Relaxed structures from a DFT study of NO adsorbed on Rh(211)

They can include metastable forms and reference structures, such as a clean host or a free molecule. Learned potentials proposed many of the starting structures, and made any amorphous part.

A slab (NORh72), relaxed in rev-vdW-DF2 with the first 36 atoms held:
74
Lattice="10.4379 0 0 -2.0876 10.227 0 0 0 25" pbc="T T F"
Rh 9.394 0.852 6
Rh 7.307 2.557 6
Rh 5.219 4.261 6
Rh 3.131 5.966 6
Rh 1.044 7.67 6
Rh -1.044 9.375 6
Rh 3.479 0 6.778
Rh 1.392 1.704 6.778
Rh -0.696 3.409 6.778
Rh 7.654 5.114 6.778
Rh 5.567 6.818 6.778
Rh 3.479 8.523 6.778
Rh 5.915 0.852 7.556
Rh 3.827 2.557 7.556
Rh 1.74 4.261 7.556
Rh -0.348 5.966 7.556
Rh 8.002 7.67 7.556
Rh 5.915 9.375 7.556
Rh 0 0 8.334
Rh 8.35 1.704 8.334
Rh 6.263 3.409 8.334
Rh 4.175 5.114 8.334
Rh 2.088 6.818 8.334
Rh 0 8.523 8.334
Rh 2.436 0.852 9.112
Rh 0.348 2.557 9.112
Rh 8.698 4.261 9.112
Rh 6.611 5.966 9.112
Rh 4.523 7.67 9.112
Rh 2.436 9.375 9.112
Rh 6.959 0 9.89
Rh 4.871 1.704 9.89
Rh 2.783 3.409 9.89
Rh 0.696 5.114 9.89
Rh -1.392 6.818 9.89
Rh 6.959 8.523 9.89
Rh 9.387 0.843 10.653
Rh 7.297 2.542 10.654
Rh 5.207 4.248 10.657
Rh 3.123 5.955 10.657
Rh 1.033 7.656 10.657
Rh -1.056 9.362 10.654
Rh 1.375 1.685 11.393
Rh 9.727 3.389 11.393
Rh 7.634 5.09 11.39
Rh 5.546 6.801 11.411
Rh 3.467 8.499 11.411
Rh 1.373 10.202 11.39
Rh 5.918 0.838 12.175
Rh 3.825 2.555 12.176
Rh 1.739 4.26 12.178
Rh -0.349 5.963 12.176
Rh 7.988 7.67 12.175
Rh 5.919 9.38 12.18
Rh 10.433 0.003 13.028
Rh 8.354 1.701 13.028
Rh 6.262 3.395 13.031
Rh 4.176 5.114 13.045
Rh 2.089 6.819 13.045
Rh -0.013 8.519 13.031
Rh 2.424 0.847 13.692
Rh 0.344 2.552 13.699
Rh 8.696 4.249 13.692
Rh 6.623 5.91 13.681
Rh 2.379 9.376 13.681
Rh 4.488 7.627 13.785
Rh 4.833 1.667 14.411
Rh 2.748 3.366 14.415
Rh 0.661 5.07 14.415
Rh 9.017 6.773 14.411
Rh 6.902 0.012 14.479
Rh 6.982 8.469 14.479
N 5.231 8.537 15.458
O 5.029 8.29 16.628

A slab (NORh72), relaxed in rev-vdW-DF2 with the first 36 atoms held:
74
Lattice="10.4379 0 0 -2.0876 10.227 0 0 0 25" pbc="T T F"
Rh 9.394 0.852 6
Rh 7.307 2.557 6
Rh 5.219 4.261 6
Rh 3.131 5.966 6
Rh 1.044 7.67 6
Rh -1.044 9.375 6
Rh 3.479 0 6.778
Rh 1.392 1.704 6.778
Rh -0.696 3.409 6.778
Rh 7.654 5.114 6.778
Rh 5.567 6.818 6.778
Rh 3.479 8.523 6.778
Rh 5.915 0.852 7.556
Rh 3.827 2.557 7.556
Rh 1.74 4.261 7.556
Rh -0.348 5.966 7.556
Rh 8.002 7.67 7.556
Rh 5.915 9.375 7.556
Rh 0 0 8.334
Rh 8.35 1.704 8.334
Rh 6.263 3.409 8.334
Rh 4.175 5.114 8.334
Rh 2.088 6.818 8.334
Rh 0 8.523 8.334
Rh 2.436 0.852 9.112
Rh 0.348 2.557 9.112
Rh 8.698 4.261 9.112
Rh 6.611 5.966 9.112
Rh 4.523 7.67 9.112
Rh 2.436 9.375 9.112
Rh 6.959 0 9.89
Rh 4.871 1.704 9.89
Rh 2.783 3.409 9.89
Rh 0.696 5.114 9.89
Rh -1.392 6.818 9.89
Rh 6.959 8.523 9.89
Rh 9.384 0.837 10.655
Rh 7.296 2.544 10.654
Rh 5.206 4.248 10.655
Rh 3.119 5.95 10.655
Rh 1.032 7.656 10.657
Rh -1.057 9.36 10.655
Rh 1.377 1.678 11.399
Rh 9.727 3.385 11.397
Rh 7.634 5.094 11.397
Rh 5.544 6.798 11.399
Rh 3.463 8.5 11.399
Rh 1.373 10.207 11.399
Rh 5.915 0.853 12.176
Rh 3.837 2.552 12.19
Rh 1.743 4.255 12.18
Rh -0.35 5.964 12.177
Rh 7.996 7.672 12.18
Rh 5.907 9.383 12.191
Rh 8.355 1.706 13.021
Rh 6.263 3.414 13.022
Rh 4.172 5.102 13.035
Rh 2.088 6.815 13.042
Rh -0.003 8.522 13.041
Rh 8.34 10.222 13.034
Rh 2.426 0.842 13.694
Rh 0.343 2.547 13.695
Rh 8.696 4.258 13.695
Rh 6.602 5.959 13.695
Rh 4.515 7.659 13.694
Rh 2.405 9.338 13.684
Rh 2.75 3.365 14.42
Rh 0.664 5.069 14.413
Rh 9.009 6.778 14.413
Rh 6.923 8.481 14.42
Rh 4.85 1.676 14.507
Rh 4.847 10.202 14.507
N 6.127 1.111 15.844
O 6.339 1.373 16.988

A slab (NORh72), relaxed in rev-vdW-DF2 with the first 36 atoms held:
74
Lattice="10.4379 0 0 -2.0876 10.227 0 0 0 25" pbc="T T F"
Rh 9.394 0.852 6
Rh 7.307 2.557 6
Rh 5.219 4.261 6
Rh 3.131 5.966 6
Rh 1.044 7.67 6
Rh -1.044 9.375 6
Rh 3.479 0 6.778
Rh 1.392 1.704 6.778
Rh -0.696 3.409 6.778
Rh 7.654 5.114 6.778
Rh 5.567 6.818 6.778
Rh 3.479 8.523 6.778
Rh 5.915 0.852 7.556
Rh 3.827 2.557 7.556
Rh 1.74 4.261 7.556
Rh -0.348 5.966 7.556
Rh 8.002 7.67 7.556
Rh 5.915 9.375 7.556
Rh 0 0 8.334
Rh 8.35 1.704 8.334
Rh 6.263 3.409 8.334
Rh 4.175 5.114 8.334
Rh 2.088 6.818 8.334
Rh 0 8.523 8.334
Rh 2.436 0.852 9.112
Rh 0.348 2.557 9.112
Rh 8.698 4.261 9.112
Rh 6.611 5.966 9.112
Rh 4.523 7.67 9.112
Rh 2.436 9.375 9.112
Rh 6.959 0 9.89
Rh 4.871 1.704 9.89
Rh 2.783 3.409 9.89
Rh 0.696 5.114 9.89
Rh -1.392 6.818 9.89
Rh 6.959 8.523 9.89
Rh 9.388 0.845 10.647
Rh 5.21 4.241 10.649
Rh 3.122 5.955 10.639
Rh 1.026 7.658 10.648
Rh 7.3 2.54 10.652
Rh -1.059 9.365 10.652
Rh 1.371 1.683 11.397
Rh 9.725 3.385 11.397
Rh 7.636 5.086 11.398
Rh 5.547 6.795 11.403
Rh 3.461 8.498 11.403
Rh 1.369 10.204 11.398
Rh 5.92 0.853 12.177
Rh 3.823 2.556 12.17
Rh 1.724 4.242 12.172
Rh -0.348 5.961 12.17
Rh 8.002 7.675 12.176
Rh 5.894 9.349 12.197
Rh -0.001 0.001 13.034
Rh 8.351 1.704 13.034
Rh 6.263 3.411 13.024
Rh 0.002 8.523 13.024
Rh 4.208 5.082 13.068
Rh 2.051 6.843 13.068
Rh 2.425 0.87 13.698
Rh 0.327 2.532 13.701
Rh 8.718 4.255 13.698
Rh 6.663 5.954 13.706
Rh 2.414 9.424 13.706
Rh 4.528 7.677 13.846
Rh 4.841 1.682 14.414
Rh 9.031 6.785 14.414
Rh 6.948 8.479 14.417
Rh 4.83 10.208 14.417
Rh 2.762 3.349 14.473
Rh 0.642 5.081 14.473
N 3.276 6.144 14.451
O 2.682 5.418 15.389

A slab (NORh72), relaxed in rev-vdW-DF2 with the first 36 atoms held:
74
Lattice="10.4379 0 0 -2.0876 10.227 0 0 0 25" pbc="T T F"
Rh 9.394 0.852 6
Rh 7.307 2.557 6
Rh 5.219 4.261 6
Rh 3.131 5.966 6
Rh 1.044 7.67 6
Rh -1.044 9.375 6
Rh 3.479 0 6.778
Rh 1.392 1.704 6.778
Rh -0.696 3.409 6.778
Rh 7.654 5.114 6.778
Rh 5.567 6.818 6.778
Rh 3.479 8.523 6.778
Rh 5.915 0.852 7.556
Rh 3.827 2.557 7.556
Rh 1.74 4.261 7.556
Rh -0.348 5.966 7.556
Rh 8.002 7.67 7.556
Rh 5.915 9.375 7.556
Rh 0 0 8.334
Rh 8.35 1.704 8.334
Rh 6.263 3.409 8.334
Rh 4.175 5.114 8.334
Rh 2.088 6.818 8.334
Rh 0 8.523 8.334
Rh 2.436 0.852 9.112
Rh 0.348 2.557 9.112
Rh 8.698 4.261 9.112
Rh 6.611 5.966 9.112
Rh 4.523 7.67 9.112
Rh 2.436 9.375 9.112
Rh 6.959 0 9.89
Rh 4.871 1.704 9.89
Rh 2.783 3.409 9.89
Rh 0.696 5.114 9.89
Rh -1.392 6.818 9.89
Rh 6.959 8.523 9.89
Rh 9.389 0.845 10.649
Rh 7.298 2.542 10.65
Rh 1.032 7.659 10.65
Rh -1.05 9.368 10.649
Rh 5.208 4.25 10.66
Rh 3.123 5.953 10.66
Rh 1.374 1.683 11.389
Rh 9.72 3.386 11.396
Rh 7.624 5.094 11.406
Rh 5.554 6.802 11.393
Rh 3.466 8.489 11.406
Rh 1.374 10.201 11.396
Rh 5.911 0.847 12.172
Rh 3.823 2.558 12.184
Rh 1.742 4.257 12.184
Rh -0.352 5.961 12.172
Rh 7.994 7.672 12.174
Rh 5.918 9.367 12.174
Rh 0.001 0.001 13.036
Rh 8.354 1.698 13.04
Rh 6.279 3.372 13.013
Rh 2.048 6.827 13.013
Rh -0.007 8.524 13.04
Rh 4.154 5.088 13.103
Rh 2.421 0.834 13.69
Rh 0.333 2.539 13.69
Rh 8.689 4.25 13.698
Rh 2.427 9.363 13.698
Rh 6.634 5.948 13.796
Rh 4.502 7.689 13.796
Rh 4.829 1.656 14.414
Rh 2.716 3.326 14.44
Rh 0.657 5.063 14.414
Rh 9.03 6.779 14.412
Rh 6.983 8.552 14.423
Rh 4.836 10.203 14.412
N 4.867 5.961 14.78
O 4.635 5.677 15.935

A slab (NORh72), relaxed in rev-vdW-DF2 with the first 36 atoms held:
74
Lattice="10.4379 0 0 -2.0876 10.227 0 0 0 25" pbc="T T F"
Rh 9.394 0.852 6
Rh 7.307 2.557 6
Rh 5.219 4.261 6
Rh 3.131 5.966 6
Rh 1.044 7.67 6
Rh -1.044 9.375 6
Rh 3.479 0 6.778
Rh 1.392 1.704 6.778
Rh -0.696 3.409 6.778
Rh 7.654 5.114 6.778
Rh 5.567 6.818 6.778
Rh 3.479 8.523 6.778
Rh 5.915 0.852 7.556
Rh 3.827 2.557 7.556
Rh 1.74 4.261 7.556
Rh -0.348 5.966 7.556
Rh 8.002 7.67 7.556
Rh 5.915 9.375 7.556
Rh 0 0 8.334
Rh 8.35 1.704 8.334
Rh 6.263 3.409 8.334
Rh 4.175 5.114 8.334
Rh 2.088 6.818 8.334
Rh 0 8.523 8.334
Rh 2.436 0.852 9.112
Rh 0.348 2.557 9.112
Rh 8.698 4.261 9.112
Rh 6.611 5.966 9.112
Rh 4.523 7.67 9.112
Rh 2.436 9.375 9.112
Rh 6.959 0 9.89
Rh 4.871 1.704 9.89
Rh 2.783 3.409 9.89
Rh 0.696 5.114 9.89
Rh -1.392 6.818 9.89
Rh 6.959 8.523 9.89
Rh 9.379 0.836 10.66
Rh 7.294 2.542 10.651
Rh 5.207 4.248 10.656
Rh 3.121 5.952 10.656
Rh 1.032 7.655 10.651
Rh -1.057 9.357 10.66
Rh 1.377 1.686 11.389
Rh 9.72 3.387 11.395
Rh 7.632 5.097 11.398
Rh 5.549 6.796 11.402
Rh 3.468 8.498 11.398
Rh 1.374 10.201 11.395
Rh 5.923 0.845 12.179
Rh 3.823 2.557 12.174
Rh 1.741 4.258 12.174
Rh -0.357 5.972 12.179
Rh 7.981 7.683 12.211
Rh 5.932 9.357 12.211
Rh 0.007 0.009 13.02
Rh 8.352 1.704 13.036
Rh 6.26 3.399 13.032
Rh 4.177 5.116 13.048
Rh 2.079 6.813 13.032
Rh 0 8.524 13.036
Rh 2.426 0.848 13.69
Rh 0.346 2.547 13.69
Rh 8.688 4.246 13.691
Rh 6.606 5.941 13.695
Rh 4.5 7.661 13.695
Rh 2.423 9.361 13.691
Rh 4.83 1.662 14.407
Rh 2.748 3.366 14.417
Rh 0.662 5.064 14.407
Rh 9.045 6.743 14.414
Rh 4.798 10.211 14.414
Rh 6.965 8.53 14.543
N 7.201 8.812 16.272
O 7.46 9.123 17.365
